Relaxed structures: CaZn7O8

In CaZn7O8, every Ca atom was replaced by Sr, Cd or Pb. Each began in the structure of CaZn7O8, and the atoms and the lattice relaxed within its symmetry.

CaZn7O8 (P3m1), relaxed in PBEsol (VASP):
{"group": "P3m1", "cell": {"a": 6.599, "c": 5.266}, "sites": [["Ca", "1a", 0, 0, 0.9988], ["O", "1a", 0, 0, 0.4262], ["O", "1b", "1/3", "2/3", 0.8765], ["O", "3d", 0.0026, 0.5013, 0.3732], ["O", "3d", 0.3598, 0.1799, 0.87], ["Zn", "1b", "1/3", "2/3", 0.4953], ["Zn", "3d", 0.3428, 0.1714, 0.4987], ["Zn", "3d", 0.5001, 0.0003, 0.9942]]}

SrZn7O8 (P3m1), relaxed in PBEsol (VASP):
{"group": "P3m1", "cell": {"a": 6.652, "c": 5.323}, "sites": [["O", "1a", 0, 0, 0.4558], ["O", "1b", "1/3", "2/3", 0.874], ["O", "3d", 0.0036, 0.5018, 0.369], ["O", "3d", 0.3738, 0.1869, 0.8638], ["Sr", "1a", 0, 0, 0.0049], ["Zn", "1b", "1/3", "2/3", 0.4937], ["Zn", "3d", 0.3469, 0.1735, 0.5002], ["Zn", "3d", 0.5001, 0.0002, 0.9926]]}

CdZn7O8 (P3m1), relaxed in r2SCAN (VASP):
{"group": "P3m1", "cell": {"a": 6.583, "c": 5.282}, "sites": [["Cd", "1a", 0, 0, 0.0015], ["O", "1a", 0, 0, 0.4204], ["O", "1b", "1/3", "2/3", 0.876], ["O", "3d", 0.0025, 0.5013, 0.3739], ["O", "3d", 0.3589, 0.1794, 0.8693], ["Zn", "1b", "1/3", "2/3", 0.497], ["Zn", "3d", 0.002, 0.501, 0.9967], ["Zn", "3d", 0.3416, 0.1708, 0.4968]]}

CdZn7O8 (P3m1), relaxed in PBEsol (VASP):
{"group": "P3m1", "cell": {"a": 6.568, "c": 5.287}, "sites": [["Cd", "1a", 0, 0, 0.0018], ["O", "1a", 0, 0, 0.4184], ["O", "1b", "1/3", "2/3", 0.8754], ["O", "3d", 0.0025, 0.5012, 0.3736], ["O", "3d", 0.3585, 0.1792, 0.8688], ["Zn", "1b", "1/3", "2/3", 0.4974], ["Zn", "3d", 0.0021, 0.5011, 0.9976], ["Zn", "3d", 0.3413, 0.1707, 0.4973]]}

PbZn7O8 (P3m1), relaxed in PBEsol (VASP):
{"group": "P3m1", "cell": {"a": 6.604, "c": 5.382}, "sites": [["O", "1a", 0, 0, 0.4896], ["O", "1b", "1/3", "2/3", 0.8695], ["O", "3d", 0.0032, 0.5016, 0.3662], ["O", "3d", 0.371, 0.1855, 0.8594], ["Pb", "1a", 0, 0, 0.005], ["Zn", "1b", "1/3", "2/3", 0.4945], ["Zn", "3d", 0.0026, 0.5013, 0.9956], ["Zn", "3d", 0.3452, 0.1726, 0.4943]]}

SrZn7O8 (P3m1), held on the lattice of CaZn7O8, relaxed in r2SCAN (VASP):
{"group": "P3m1", "cell": {"a": 6.62, "c": 5.261}, "sites": [["O", "1a", 0, 0, 0.4594], ["O", "1b", "1/3", "2/3", 0.8747], ["O", "3d", 0.004, 0.502, 0.3699], ["O", "3d", 0.3751, 0.1876, 0.8644], ["Sr", "1a", 0, 0, 0.0043], ["Zn", "1b", "1/3", "2/3", 0.4927], ["Zn", "3d", 0.0007, 0.5003, 0.9918], ["Zn", "3d", 0.3471, 0.1735, 0.4986]]}

SrZn7O8 (P3m1), held on the lattice of CaZn7O8, relaxed in PBEsol (VASP):
{"group": "P3m1", "cell": {"a": 6.599, "c": 5.266}, "sites": [["O", "1a", 0, 0, 0.4576], ["O", "1b", "1/3", "2/3", 0.8743], ["O", "3d", 0.004, 0.502, 0.3694], ["O", "3d", 0.3742, 0.1871, 0.8639], ["Sr", "1a", 0, 0, 0.0054], ["Zn", "1b", "1/3", "2/3", 0.4938], ["Zn", "3d", 0.0007, 0.5004, 0.9925], ["Zn", "3d", 0.347, 0.1735, 0.4989]]}
